Relaxed structures from a DFT study of these cases:
- an O vacancy with added 2 Cl near the interface of amorphous HfO2 on amorphous In2O3
- an O vacancy near the interface of amorphous HfO2 on amorphous In2O3

They can include metastable forms and reference structures, such as a clean host or a free molecule. Learned potentials proposed many of the starting structures, and made any amorphous part.

A periodic cell (Cl2Hf40In52O157, charge +4), relaxed in r2SCAN:
251
Lattice="11 0 0 0 11 0 0 0 26.2338" pbc="T T T"
O 10.908 9.442 0.002
Hf 7.736 8.136 0.192
O 5.887 9.486 0.221
Hf 5.53 5.517 0.304
O 9.553 7.158 0.324
O 0.008 4.529 0.448
In 1.901 5.553 0.365
O 1.078 0.747 0.531
In 9.794 0.147 0.629
O 3.86 6.496 0.588
O 7.733 0.854 0.724
O 2.687 3.629 0.982
In 0.732 2.738 1.186
O 2.725 9.534 1.187
In 5.76 0.353 1.361
In 4.418 8.344 1.464
O 3.798 1.242 1.56
O 6.437 7.276 1.663
O 8.638 9.362 1.668
O 9.874 1.93 1.843
In 10.643 8.352 1.891
In 7.923 2.91 2.019
O 5.523 4.635 2.084
O 1.355 6.881 2.179
In 2.135 0.147 2.433
O 6.105 2.028 2.626
In 4.168 3.073 2.657
O 0.954 5.54 2.79
O 8.163 4.842 2.885
O 0.253 10.13 3.004
O 1.384 2.07 3.159
O 5.546 10.137 3.164
In 7.429 9.192 3.327
In 6.42 5.986 3.437
O 4.245 7.581 3.489
In 9.966 5.501 3.573
O 9.993 7.596 3.785
In 10.282 1.587 3.873
O 8.25 2.17 4.127
O 3.427 4.569 4.097
In 2.516 6.543 4.062
O 10.525 3.646 4.409
O 7.148 7.595 4.527
O 2.629 10.608 4.486
In 6.278 1.045 4.553
O 4.273 2.099 4.623
In 1.587 3.667 4.625
In 4.223 9.173 4.92
O 7.784 10.53 4.876
In 0.731 9.654 5.023
O 6.37 5.048 5.384
O 2.199 8.137 5.454
O 10.602 0.523 5.594
In 8.182 3.69 5.559
O 1.323 5.605 5.629
O 9.223 5.535 5.673
In 8.912 7.567 5.717
In 4.708 3.785 5.841
In 3.103 0.95 6.106
O 6.58 2.455 6.213
O 5.03 10.832 6.155
O 1.678 2.534 6.311
O 10.29 8.991 6.469
In 8.849 10.653 6.604
O 4.594 8.042 6.719
In 10.774 5.006 7.033
In 6 6.418 7.108
O 4.187 5.332 7.157
In 2.637 6.792 7.177
O 7.528 7.952 7.244
O 9.562 3.191 7.293
In 0.21 1.626 7.454
O 4.044 2.45 7.494
O 1.767 10.931 7.545
In 5.845 1.409 7.822
In 5.668 9.384 7.994
O 7.287 10.833 8.08
O 1.591 5.091 8.205
O 9.963 0.18 8.32
O 10.113 6.616 8.259
In 0.194 9.337 8.471
O 7.274 5.257 8.563
O 1.736 7.836 8.831
In 2.933 3.606 8.856
O 4.59 0.001 8.996
In 8.233 7.21 9.127
O 5.868 7.717 9.245
O 1.282 2.239 9.257
In 8.553 3.477 9.251
In 2.546 0.495 9.515
O 6.517 2.531 9.495
O 9.476 8.913 9.722
In 0.553 6.011 9.766
O 10.314 4.348 9.851
O 4.008 4.869 10.018
In 8.533 10.837 9.987
In 6.004 4.671 10.176
O 1.1 10.185 10.296
O 9.219 1.829 10.592
O 3.568 2.032 10.695
In 5.453 1.008 10.774
In 2.066 8.499 10.902
O 6.582 10.149 10.878
In 0.229 2.91 11.027
O 7.867 7.327 11.248
O 7.785 4.315 11.256
In 5.717 8.062 11.31
O 0.41 7.254 11.434
O 1.596 4.793 11.463
O 3.567 7.543 11.8
O 5.708 5.961 11.857
In 9.596 8.286 11.88
In 3.624 5.396 12.056
O 8.927 10.355 12.104
Cl 3.597 10.512 12.082
In 8.239 2.651 12.394
O 6.535 1.417 12.479
O 0.997 1.63 12.606
In 3.109 2.139 12.841
O 10.232 3.687 12.825
In 7.627 5.809 12.833
In 0.237 5.524 12.975
In 10.606 0.039 13.128
O 4.459 3.656 13.058
In 7.011 10.47 13.078
O 9.469 6.655 13.432
O 5.78 8.806 13.357
O 10.694 9.029 13.532
O 9.28 1.582 13.925
Cl 2.355 8.354 13.914
O 7.299 3.715 14.178
O 1.605 3.95 14.191
O 3.983 5.901 14.25
Hf 0.149 2.652 14.54
O 3.786 1.17 14.6
O 6.504 6.324 14.581
Hf 5.361 4.294 14.812
O 0.71 6.351 14.86
Hf 4.837 7.801 14.872
O 0.492 0.565 14.988
O 7.051 0.264 15.09
Hf 10.332 7.889 15.176
O 8.357 8.54 15.202
O 1.483 8.81 15.339
In 2.355 10.892 15.386
Hf 8.038 2.237 15.552
Hf 2.399 5.418 15.556
O 9.757 3.578 15.666
O 4.008 9.743 15.912
O 3.632 3.806 15.965
Hf 5.12 0.609 16.143
O 5.999 2.545 16.162
O 9.408 6.384 16.403
O 3.339 7.101 16.355
O 5.917 8.178 16.42
O 9.236 0.835 16.512
Hf 7.34 6.858 16.479
Hf 8.206 10.055 16.538
O 1 2.333 16.571
O 5.883 5.257 16.658
O 10.255 9.385 16.831
Hf 0.09 0.74 17.42
Hf 9.478 4.626 17.368
O 1.771 4.967 17.411
Hf 2.439 8.48 17.412
O 3.76 1.093 17.548
O 8.098 3.132 17.475
O 1.699 10.418 17.521
O 6.391 10.709 17.46
Hf 2.658 3.054 17.661
O 8.009 8.343 17.861
Hf 6.337 3.938 18.007
O 0.809 7.505 18.087
O 7.746 5.562 18.273
O 4.496 3.361 18.548
Hf 10.027 8.557 18.801
O 8.616 10.385 18.772
O 10.705 4.398 18.854
O 1.581 1.565 18.957
O 10.149 1.567 19.025
Hf 6.684 9.633 19.117
O 3.25 9.015 19.171
Hf 3.065 0.136 19.381
Hf 1.315 5.772 19.378
O 5.945 7.819 19.451
O 2.228 3.826 19.649
O 3.255 6.227 19.573
O 9.184 7.138 19.923
O 5.069 10.675 19.892
O 6.214 4.431 20.086
Hf 0.343 2.872 20.157
Hf 7.245 6.356 20.227
O 10.653 9.864 20.175
Hf 9.016 0.577 20.424
Hf 4.194 3.634 20.522
Hf 4.141 7.61 20.542
O 7.295 1.76 20.595
O 0.62 7.37 20.633
O 3.78 1.65 20.747
O 7.304 10.196 21.021
O 0.396 4.858 21.203
O 2.046 10.69 21.192
O 8.521 5.084 21.31
O 9.683 2.429 21.35
Hf 5.719 0.731 21.538
O 5.551 6.567 21.548
Hf 0.941 9.05 21.718
Hf 7.538 3.444 21.841
Hf 10 6.477 21.842
O 1.186 2.406 22.005
O 3.286 4.672 21.997
O 7.879 7.539 21.995
O 2.88 8.016 22.057
O 5.456 2.806 22.151
O 9.426 0.051 22.347
O 10.099 8.47 22.626
O 4.333 10.883 22.715
Hf 2.547 0.995 22.829
Hf 8.127 9.501 22.865
Hf 1.403 4.378 23.015
O 6.559 4.717 23.238
O 0.719 6.397 23.233
Hf 10.313 1.708 23.292
Hf 6.59 6.743 23.401
O 6.861 0.27 23.473
O 8.32 2.735 23.514
Hf 4.542 4.337 23.611
O 6.235 8.774 23.631
O 0.888 0.509 23.81
O 3.077 2.764 23.815
O 1.23 8.961 23.824
O 9.266 6.234 23.918
O 10.868 3.571 24.044
O 4.661 6.366 24.044
Hf 2.71 7.275 24.01
O 2.571 5.178 24.516
Hf 5.096 10.253 24.518
Hf 10.532 7.817 24.691
O 8.645 8.962 24.789
O 3.195 0.354 24.88
O 3.594 8.861 24.928
O 9.417 1.038 25.011
Hf 7.495 1.719 25.078
In 9.442 4.654 25.288
O 5.535 1.112 25.528
O 4.992 3.871 25.544
O 6.953 6.519 25.463
O 1.341 7.336 25.643
Hf 1.835 10.008 25.561
In 3.616 2.192 25.848
O 7.898 3.527 26.157

A periodic cell (Cl2Hf40In52O157, charge +4), relaxed in r2SCAN:
251
Lattice="11 0 0 0 11 0 0 0 26.2338" pbc="T T T"
O 10.904 9.475 0.006
Hf 7.705 8.148 0.216
Hf 5.482 5.549 0.257
O 9.51 7.2 0.339
O 5.829 9.507 0.252
O 1.065 0.807 0.517
O 10.902 4.57 0.526
O 3.796 6.513 0.541
In 9.767 0.174 0.624
In 1.778 5.645 0.649
O 7.706 0.867 0.724
O 2.67 3.67 0.968
In 0.727 2.799 1.223
O 2.711 9.635 1.151
In 5.717 0.385 1.359
In 4.33 8.342 1.421
O 3.771 1.294 1.552
O 6.411 7.28 1.638
O 8.641 9.399 1.667
O 9.879 1.955 1.817
In 10.67 8.412 1.913
In 7.924 2.9 1.99
O 5.509 4.68 2.042
O 1.493 7.333 2.082
In 2.12 0.194 2.424
O 6.087 2.081 2.59
In 4.163 3.121 2.644
O 1.07 5.094 2.889
O 8.17 4.758 3.029
O 0.184 10.264 3.069
O 1.373 2.068 3.186
O 5.569 10.226 3.212
In 7.419 9.228 3.304
In 6.404 6 3.411
O 4.238 7.573 3.435
In 10.075 5.423 3.482
O 10.003 7.517 3.717
In 10.294 1.483 3.831
In 2.387 6.574 3.872
O 8.258 2.053 4.047
O 3.49 4.578 4.147
O 2.679 10.619 4.436
In 6.321 1.03 4.497
O 10.437 3.536 4.548
O 7.125 7.619 4.473
O 4.332 2.07 4.587
In 1.556 3.719 4.575
In 4.234 9.133 4.876
O 7.812 10.489 4.908
In 0.797 9.714 5.063
In 8.258 3.682 5.399
O 6.376 5.081 5.377
O 2.223 8.154 5.368
O 10.646 0.554 5.632
O 9.24 5.549 5.622
O 1.323 5.663 5.606
In 8.917 7.572 5.604
In 4.765 3.783 5.779
In 3.151 0.984 6.01
O 6.657 2.467 6.141
O 5.061 10.766 6.187
O 1.769 2.658 6.353
O 10.313 8.968 6.433
In 8.914 10.65 6.602
O 4.603 7.962 6.676
In 10.763 5.018 6.963
In 6.033 6.378 7.104
In 2.632 6.802 7.055
O 7.573 7.938 7.167
O 9.618 3.178 7.307
O 4.182 5.242 7.262
In 0.267 1.666 7.432
O 4.144 2.371 7.417
O 1.811 10.934 7.378
In 5.948 1.381 7.739
In 5.745 9.357 7.873
O 7.356 10.806 8.079
O 1.571 5.135 8.157
O 10.052 0.177 8.325
O 10.078 6.535 8.293
In 0.184 9.286 8.437
In 2.979 3.707 8.516
O 7.282 5.209 8.55
O 1.692 7.813 8.698
O 4.664 0.029 9.037
In 8.237 7.207 9.091
In 8.652 3.448 9.244
O 6 7.716 9.151
In 2.617 0.408 9.3
O 1.52 2.206 9.277
O 6.634 2.437 9.447
In 0.542 5.966 9.741
O 9.509 8.895 9.723
O 10.441 4.229 9.868
In 8.611 10.817 9.998
In 6.051 4.557 10.133
O 4.09 4.048 10.214
O 1.235 10.139 10.192
O 9.305 1.777 10.611
In 5.658 0.993 10.733
In 2.114 8.399 10.788
O 6.636 10.108 10.883
O 3.742 7.296 11.042
In 0.356 2.828 11.055
O 7.857 4.27 11.208
O 7.906 7.294 11.234
In 5.782 8.004 11.227
O 3.58 1.232 11.363
O 0.436 7.221 11.384
O 1.663 4.766 11.495
O 5.756 5.867 11.779
In 9.639 8.257 11.893
In 3.689 5.343 11.957
O 8.951 10.306 12.136
Cl 3.455 10.662 12.153
In 8.319 2.643 12.394
O 6.624 1.39 12.482
O 0.985 1.59 12.696
O 10.272 3.656 12.831
In 7.667 5.769 12.809
In 0.257 5.496 12.937
O 4.5 3.659 13.101
In 7.039 10.425 13.116
In 10.58 0.018 13.209
In 2.941 2.404 13.319
O 5.761 8.776 13.267
O 9.506 6.64 13.411
Cl 2.653 8.569 13.428
O 10.797 9.009 13.53
O 9.272 1.569 13.966
O 7.313 3.739 14.14
O 1.603 3.885 14.234
O 3.985 5.97 14.203
O 6.547 6.33 14.549
Hf 0.084 2.616 14.634
O 3.558 1.085 14.744
O 0.8 6.36 14.749
Hf 5.413 4.375 14.805
Hf 4.819 7.872 14.874
O 7.005 0.281 15.103
O 0.474 0.517 15.086
Hf 10.43 7.887 15.179
O 8.458 8.614 15.232
In 2.244 10.475 15.203
Hf 7.978 2.243 15.565
Hf 2.437 5.482 15.569
O 9.691 3.615 15.658
O 1.205 8.713 15.837
O 4.092 9.746 15.794
O 3.623 3.841 15.933
O 5.953 2.591 16.121
Hf 5.019 0.622 16.17
O 9.447 6.4 16.401
O 3.338 7.167 16.361
O 6.004 8.249 16.351
O 9.185 0.889 16.541
Hf 7.379 6.893 16.451
O 0.918 2.379 16.602
Hf 8.16 10.104 16.582
O 5.87 5.33 16.652
O 10.205 9.585 17.033
Hf 0.099 0.676 17.426
Hf 9.45 4.636 17.381
O 1.749 5.011 17.405
O 8.045 3.158 17.48
Hf 2.279 8.37 17.546
O 6.32 10.719 17.472
O 3.777 1.14 17.634
Hf 2.608 3.068 17.649
O 1.764 10.404 17.658
O 7.988 8.348 17.892
Hf 6.293 3.987 17.999
O 0.648 7.448 18.249
O 7.733 5.592 18.265
O 4.444 3.443 18.536
O 8.493 10.416 18.831
O 1.552 1.582 18.945
O 10.665 4.367 18.87
Hf 9.923 8.593 18.858
O 10.136 1.499 19.052
Hf 6.595 9.654 19.14
O 3.204 9.02 19.267
Hf 3.015 0.122 19.371
Hf 1.237 5.746 19.45
O 3.155 6.304 19.524
O 5.892 7.823 19.476
O 2.186 3.827 19.653
O 5.023 10.715 19.903
O 9.165 7.11 19.97
O 6.191 4.444 20.077
Hf 0.305 2.84 20.159
Hf 7.208 6.366 20.233
O 10.566 9.839 20.26
Hf 8.96 0.587 20.454
Hf 4.156 3.626 20.52
O 7.249 1.772 20.616
Hf 4.077 7.61 20.578
O 3.719 1.665 20.789
O 0.613 7.34 20.764
O 7.228 10.201 21.062
O 0.343 4.84 21.237
O 1.983 10.7 21.213
O 8.472 5.097 21.339
O 9.641 2.436 21.357
Hf 5.676 0.742 21.555
O 5.515 6.558 21.564
Hf 0.907 9.062 21.781
Hf 7.497 3.455 21.857
Hf 9.95 6.481 21.881
O 1.136 2.398 22.018
O 3.257 4.7 21.965
O 7.84 7.559 22.011
O 2.858 8.014 22.124
O 5.42 2.824 22.159
O 9.374 0.069 22.382
O 10.054 8.479 22.671
O 4.297 10.866 22.717
Hf 2.53 1.009 22.806
Hf 8.078 9.52 22.886
Hf 1.396 4.362 23.044
O 0.721 6.398 23.233
Hf 10.284 1.722 23.298
O 6.529 4.729 23.253
Hf 6.553 6.755 23.404
O 6.817 0.287 23.494
O 8.3 2.75 23.523
Hf 4.5 4.362 23.602
O 6.194 8.785 23.66
O 0.871 0.501 23.821
O 3.034 2.793 23.787
O 9.258 6.244 23.94
O 1.186 8.954 23.876
O 10.853 3.572 24.08
O 4.643 6.381 24.088
Hf 2.675 7.256 24.077
O 2.561 5.174 24.513
Hf 5.059 10.27 24.535
Hf 10.463 7.863 24.73
O 8.6 9.005 24.817
O 3.185 0.415 24.857
O 9.386 1.051 25.011
O 3.531 8.894 24.971
Hf 7.461 1.734 25.08
In 9.418 4.659 25.297
O 5.505 1.129 25.534
O 4.984 3.874 25.52
O 6.942 6.532 25.454
Hf 1.79 10.117 25.518
O 1.226 7.218 25.626
In 3.584 2.246 25.841
O 7.868 3.542 26.154

A periodic cell (Cl2Hf40In52O157, charge +4), relaxed in r2SCAN:
251
Lattice="11 0 0 0 11 0 0 0 26.2338" pbc="T T T"
O 10.889 9.472 0.003
Hf 7.703 8.137 0.217
Hf 5.527 5.511 0.3
O 9.505 7.182 0.324
O 5.819 9.491 0.259
O 1.055 0.799 0.528
O 10.924 4.562 0.508
O 3.837 6.474 0.544
In 9.765 0.177 0.625
In 1.807 5.623 0.569
O 7.702 0.869 0.727
O 2.679 3.656 0.973
O 2.701 9.608 1.15
In 0.729 2.799 1.242
In 5.72 0.366 1.373
In 4.327 8.318 1.408
O 3.773 1.276 1.562
O 6.434 7.239 1.638
O 8.639 9.385 1.661
O 9.874 1.954 1.833
In 10.675 8.385 1.898
In 7.917 2.895 2.008
O 5.535 4.64 2.078
O 1.48 7.253 2.058
In 2.118 0.175 2.423
O 6.093 2.05 2.614
In 4.168 3.092 2.663
O 1.065 5.061 2.899
O 8.187 4.761 3.01
O 0.191 10.233 3.053
O 1.376 2.052 3.192
O 5.577 10.205 3.224
In 7.433 9.217 3.31
In 6.426 5.983 3.432
O 4.24 7.557 3.421
In 10.081 5.411 3.5
O 10.021 7.511 3.721
In 10.292 1.48 3.846
In 2.399 6.544 3.861
O 8.258 2.062 4.076
O 3.499 4.557 4.154
O 2.679 10.603 4.44
In 6.325 1.01 4.527
O 7.139 7.609 4.479
O 4.338 2.051 4.609
O 10.451 3.522 4.573
In 1.569 3.698 4.585
In 4.239 9.113 4.872
O 7.838 10.486 4.901
In 0.795 9.682 5.038
In 8.259 3.665 5.449
O 6.39 5.059 5.396
O 2.23 8.131 5.352
O 10.669 0.537 5.632
O 9.246 5.534 5.622
O 1.336 5.646 5.605
In 8.932 7.559 5.613
In 4.775 3.759 5.799
In 3.16 0.954 6.026
O 6.656 2.445 6.179
O 5.067 10.74 6.192
O 1.785 2.638 6.358
O 10.329 8.958 6.432
In 8.932 10.64 6.604
O 4.609 7.938 6.67
In 10.778 4.994 6.956
In 6.037 6.356 7.136
In 2.643 6.786 7.05
O 7.584 7.917 7.168
O 9.624 3.162 7.317
O 4.189 5.218 7.268
In 0.287 1.656 7.444
O 1.827 10.924 7.409
O 4.145 2.339 7.45
In 5.955 1.371 7.794
In 5.763 9.336 7.87
O 7.371 10.792 8.069
O 1.583 5.116 8.154
O 10.069 0.174 8.323
O 10.091 6.505 8.272
In 0.233 9.301 8.424
In 2.996 3.7 8.539
O 7.294 5.169 8.571
O 1.71 7.797 8.695
In 8.265 7.184 9.083
O 6.006 7.669 9.128
O 4.691 10.989 9.07
In 2.652 0.418 9.325
O 1.533 2.204 9.297
In 8.662 3.438 9.263
O 6.638 2.397 9.515
In 0.555 5.96 9.729
O 9.547 8.873 9.687
O 10.45 4.233 9.877
In 8.646 10.803 9.987
O 4.095 4.084 10.23
In 6.068 4.529 10.174
O 1.267 10.135 10.192
O 9.327 1.782 10.609
In 5.711 0.886 10.799
In 2.133 8.394 10.789
O 6.715 10.032 10.862
O 3.772 7.307 11.038
In 0.359 2.838 11.072
O 7.867 4.253 11.245
O 7.946 7.266 11.217
In 5.825 7.998 11.206
O 3.622 1.242 11.384
O 0.468 7.194 11.376
O 1.677 4.753 11.531
O 5.78 5.872 11.808
In 9.682 8.261 11.848
In 3.7 5.367 11.97
O 9.041 10.311 12.08
Cl 3.461 10.674 12.184
In 8.32 2.608 12.403
O 6.712 1.26 12.528
O 0.99 1.612 12.725
O 10.264 3.678 12.846
In 7.684 5.766 12.835
In 0.261 5.519 12.963
O 4.512 3.672 13.125
In 10.593 0.002 13.249
O 5.791 8.761 13.236
In 7.222 10.311 13.247
In 2.934 2.436 13.312
O 9.502 6.698 13.412
Cl 2.704 8.576 13.428
O 10.958 8.992 13.425
O 9.279 1.573 13.99
O 7.293 3.732 14.154
O 3.986 6 14.205
O 1.592 3.93 14.253
Hf 0.082 2.639 14.631
O 6.546 6.291 14.611
O 3.533 1.138 14.773
Hf 5.394 4.394 14.829
O 0.763 6.412 14.788
Hf 4.835 7.933 14.835
O 8.61 9.165 14.808
O 6.94 0.391 15.148
O 0.464 0.532 15.114
Hf 10.401 8.019 15.12
In 2.255 10.511 15.226
Hf 7.964 2.271 15.578
O 9.698 3.66 15.649
Hf 2.429 5.532 15.569
O 1.211 8.744 15.797
O 4.123 9.777 15.771
O 3.601 3.876 15.94
O 6.237 8.445 16.099
Hf 5.016 0.662 16.175
O 5.941 2.653 16.183
O 9.262 6.489 16.291
O 3.369 7.215 16.37
Hf 8.108 10.123 16.527
O 9.149 0.902 16.573
O 0.897 2.402 16.611
Hf 7.253 6.837 16.553
O 5.768 5.365 16.74
O 10.145 9.514 16.952
Hf 9.441 4.71 17.334
Hf 0.073 0.706 17.417
O 1.737 5.043 17.398
O 8.062 3.228 17.468
Hf 2.223 8.369 17.53
O 6.288 10.758 17.507
O 3.748 1.156 17.645
Hf 2.59 3.095 17.646
O 1.713 10.415 17.644
O 7.961 8.371 17.828
Hf 6.278 3.984 18.031
O 0.588 7.435 18.205
O 7.71 5.601 18.3
O 4.425 3.446 18.55
O 10.634 4.4 18.837
Hf 9.888 8.615 18.835
O 8.499 10.404 18.833
O 1.523 1.602 18.948
O 10.107 1.524 19.051
Hf 6.592 9.668 19.138
O 3.156 9.049 19.226
Hf 2.989 0.142 19.36
Hf 1.211 5.765 19.44
O 5.875 7.819 19.381
O 3.117 6.356 19.496
O 2.164 3.851 19.647
O 4.992 10.671 19.939
O 9.102 7.17 19.965
Hf 0.273 2.867 20.149
O 6.16 4.447 20.104
O 10.563 9.863 20.233
Hf 7.173 6.382 20.261
Hf 8.951 0.593 20.451
Hf 4.132 3.62 20.531
Hf 4.053 7.665 20.529
O 7.227 1.775 20.606
O 0.568 7.356 20.732
O 3.709 1.663 20.781
O 7.222 10.205 21.065
O 0.316 4.852 21.224
O 1.964 10.718 21.212
O 8.464 5.101 21.314
O 9.616 2.449 21.359
O 5.487 6.633 21.529
Hf 5.662 0.74 21.564
Hf 7.48 3.463 21.849
Hf 0.882 9.076 21.755
Hf 9.927 6.494 21.871
O 1.119 2.414 22.005
O 3.238 4.709 21.965
O 7.821 7.551 22.032
O 2.828 8.04 22.078
O 5.401 2.819 22.171
O 9.364 0.077 22.38
O 10.034 8.49 22.658
O 4.277 10.884 22.731
Hf 2.504 1.018 22.809
Hf 8.069 9.528 22.89
Hf 1.374 4.373 23.035
O 6.492 4.763 23.208
O 0.718 6.417 23.207
Hf 10.264 1.736 23.299
Hf 6.492 6.786 23.403
O 6.805 0.301 23.497
O 8.27 2.772 23.529
Hf 4.477 4.366 23.606
O 6.176 8.812 23.655
O 0.85 0.527 23.828
O 3.015 2.799 23.791
O 9.279 6.243 23.938
O 1.169 8.978 23.853
O 4.586 6.401 24.022
Hf 2.649 7.274 24.032
O 10.832 3.587 24.068
O 2.529 5.183 24.523
Hf 5.04 10.281 24.542
Hf 10.458 7.866 24.715
O 8.589 9.003 24.815
O 3.165 0.416 24.869
O 9.371 1.069 25.016
O 3.517 8.894 24.952
Hf 7.446 1.746 25.087
In 9.413 4.671 25.311
O 6.916 6.537 25.434
O 5.495 1.126 25.55
O 4.984 3.877 25.515
Hf 1.779 10.104 25.522
O 1.234 7.253 25.615
In 3.58 2.24 25.847
O 7.846 3.564 26.169

A periodic cell (Cl2Hf40In52O157, charge +2, net moment 2 μB), relaxed in r2SCAN:
251
Lattice="11 0 0 0 11 0 0 0 26.2338" pbc="T T T"
O 10.923 9.505 0.005
Hf 5.421 5.587 0.212
Hf 7.722 8.183 0.229
O 5.867 9.529 0.226
O 9.539 7.213 0.331
O 1.08 0.867 0.513
O 10.921 4.612 0.455
O 3.764 6.58 0.536
In 9.824 0.217 0.644
O 7.73 0.877 0.739
In 1.715 5.768 0.81
O 2.686 3.742 0.953
O 2.826 9.768 1.094
In 5.71 0.412 1.344
In 0.753 2.892 1.285
O 3.777 1.356 1.544
In 4.317 8.377 1.478
O 6.411 7.372 1.685
O 8.663 9.401 1.678
O 9.899 2.015 1.827
In 10.697 8.419 1.924
In 7.927 2.909 1.99
O 5.505 4.731 2.009
O 1.522 7.455 2.176
In 2.13 0.224 2.418
O 6.079 2.113 2.584
In 4.165 3.167 2.636
O 1.023 4.95 2.872
O 0.168 10.31 3.049
O 8.177 4.758 3.052
O 1.367 2.055 3.218
O 5.551 10.237 3.177
In 7.388 9.21 3.284
In 6.399 6.014 3.408
In 10.094 5.417 3.533
O 4.222 7.572 3.474
O 9.997 7.528 3.745
In 10.288 1.501 3.847
In 2.323 6.577 3.874
O 8.243 2.034 4.036
O 3.485 4.595 4.146
In 6.304 1.027 4.492
O 7.102 7.623 4.491
O 2.648 10.627 4.455
O 4.316 2.071 4.59
In 1.553 3.707 4.587
O 10.414 3.52 4.667
In 4.197 9.131 4.897
O 7.796 10.472 4.898
In 0.757 9.696 5.021
In 8.247 3.677 5.386
O 6.359 5.087 5.381
O 2.192 8.167 5.404
O 10.65 0.551 5.644
O 9.199 5.563 5.634
O 1.294 5.668 5.595
In 8.9 7.59 5.613
In 4.75 3.791 5.772
In 3.148 0.975 6.051
O 6.659 2.462 6.142
O 5.044 10.761 6.159
O 1.783 2.673 6.388
O 10.309 8.983 6.448
In 8.9 10.653 6.594
O 4.574 7.976 6.703
In 10.734 5.018 6.949
In 6.009 6.394 7.11
In 2.605 6.827 7.073
O 4.148 5.261 7.25
O 7.55 7.951 7.17
In 0.255 1.677 7.442
O 4.159 2.405 7.419
O 9.612 3.193 7.369
O 1.823 10.982 7.492
In 5.957 1.418 7.771
In 5.708 9.393 7.885
O 7.346 10.822 8.064
O 1.531 5.166 8.157
O 10.024 0.197 8.325
O 10.048 6.539 8.272
In 2.922 3.707 8.472
In 0.22 9.367 8.452
O 7.254 5.229 8.576
O 1.681 7.847 8.743
O 4.664 0.058 8.991
In 8.224 7.236 9.086
O 5.981 7.742 9.15
O 1.421 2.268 9.257
In 8.649 3.49 9.277
In 2.618 0.502 9.445
O 6.628 2.46 9.487
In 0.523 6.046 9.73
O 9.516 8.908 9.717
O 10.374 4.351 9.991
In 8.6 10.836 9.989
O 4.028 4.174 10.164
In 6.03 4.546 10.152
O 1.193 10.194 10.258
O 9.313 1.807 10.618
In 5.582 0.987 10.765
In 2.123 8.478 10.858
O 6.664 10.12 10.861
O 3.609 1.88 10.989
In 0.344 2.881 11.054
O 3.714 7.313 11.068
O 7.891 7.311 11.23
In 5.75 8.025 11.213
O 7.82 4.272 11.259
O 0.432 7.261 11.411
O 1.652 4.8 11.517
O 5.734 5.887 11.773
In 9.626 8.269 11.888
In 3.666 5.376 11.989
Cl 3.725 10.544 11.953
O 8.963 10.315 12.124
In 8.329 2.637 12.412
O 6.639 1.385 12.481
O 1.001 1.573 12.659
In 7.636 5.795 12.801
O 10.292 3.652 12.867
In 0.234 5.517 12.937
In 3.022 2.314 13.1
O 4.523 3.681 13.105
In 7.028 10.415 13.082
In 10.6 0.01 13.184
O 5.798 8.726 13.281
O 9.476 6.646 13.413
Cl 2.506 8.387 13.531
O 10.724 9.009 13.602
O 9.322 1.549 13.965
O 7.337 3.689 14.184
O 1.667 3.849 14.207
O 3.982 5.943 14.232
O 3.616 1.084 14.634
Hf 0.164 2.591 14.611
O 6.532 6.273 14.568
Hf 5.415 4.324 14.821
O 0.73 6.32 14.804
Hf 4.8 7.84 14.861
In 2.333 10.422 15.005
O 7.056 0.255 15.082
O 0.567 0.464 15.062
Hf 10.348 7.85 15.213
O 8.361 8.533 15.249
Hf 2.408 5.443 15.55
Hf 8.025 2.2 15.559
O 9.751 3.553 15.674
O 4.145 9.745 15.684
O 1.205 8.714 15.928
O 3.644 3.832 15.969
Hf 5.018 0.61 16.128
O 5.977 2.541 16.131
O 3.237 7.191 16.332
O 9.399 6.345 16.39
O 5.875 8.11 16.439
O 9.251 0.818 16.525
Hf 7.33 6.842 16.479
O 0.967 2.323 16.592
Hf 8.166 10.074 16.559
O 5.861 5.26 16.684
O 10.222 9.435 16.926
Hf 0.169 0.636 17.411
Hf 9.46 4.594 17.367
O 1.712 4.961 17.375
O 6.318 10.659 17.415
O 8.072 3.104 17.479
O 3.732 1.059 17.563
Hf 2.627 3.064 17.641
Hf 2.311 8.257 17.729
O 1.688 10.265 17.845
O 7.965 8.318 17.887
Hf 6.314 3.918 18.012
O 0.582 7.385 18.228
O 7.734 5.539 18.276
O 4.476 3.32 18.555
O 8.506 10.391 18.78
O 1.601 1.59 18.94
O 10.66 4.325 18.866
Hf 9.907 8.556 18.852
O 10.192 1.442 19.035
Hf 6.591 9.639 19.121
O 3.038 6.504 19.311
O 3.345 9.04 19.324
Hf 3.041 0.111 19.387
Hf 1.183 5.726 19.454
O 5.897 7.816 19.523
O 2.221 3.859 19.637
O 5.084 10.807 19.849
O 9.168 7.075 19.948
O 6.181 4.42 20.076
Hf 0.335 2.811 20.154
Hf 7.213 6.342 20.243
O 10.518 9.807 20.27
Hf 8.993 0.546 20.433
Hf 4.176 3.556 20.533
O 7.279 1.753 20.6
Hf 4.077 7.538 20.608
O 3.688 1.631 20.836
O 0.612 7.33 20.763
O 7.252 10.178 21.036
O 0.348 4.824 21.219
O 1.974 10.667 21.204
O 9.666 2.401 21.328
O 8.481 5.073 21.335
Hf 5.717 0.717 21.566
O 5.531 6.518 21.592
Hf 7.514 3.426 21.85
Hf 0.901 9.034 21.788
O 3.29 4.729 21.895
Hf 9.949 6.472 21.899
O 1.154 2.39 22.006
O 7.855 7.546 21.985
O 5.445 2.789 22.146
O 2.858 7.949 22.134
O 9.381 0.055 22.373
O 10.058 8.467 22.679
O 4.316 10.825 22.691
Hf 2.555 0.995 22.799
Hf 8.095 9.5 22.884
Hf 1.382 4.38 23.037
O 6.548 4.7 23.25
Hf 10.3 1.697 23.29
O 0.596 6.342 23.309
Hf 6.655 6.716 23.449
O 6.833 0.265 23.473
O 8.312 2.714 23.503
Hf 4.503 4.388 23.581
O 6.223 8.755 23.653
O 0.884 0.49 23.805
O 3.046 2.804 23.753
O 9.116 6.251 23.921
O 1.205 8.935 23.869
O 10.843 3.561 24.043
Hf 2.688 7.257 24.136
O 4.722 6.372 24.165
O 2.612 5.191 24.419
Hf 5.085 10.254 24.533
Hf 10.497 7.827 24.744
O 3.203 0.43 24.824
O 8.614 8.995 24.809
O 3.563 8.909 24.945
O 9.403 1.034 25.006
Hf 7.482 1.726 25.09
In 9.421 4.663 25.269
O 5.522 1.136 25.517
O 4.98 3.883 25.499
O 6.96 6.531 25.517
Hf 1.812 10.126 25.528
O 1.276 7.273 25.658
In 3.564 2.269 25.831
O 7.896 3.519 26.134
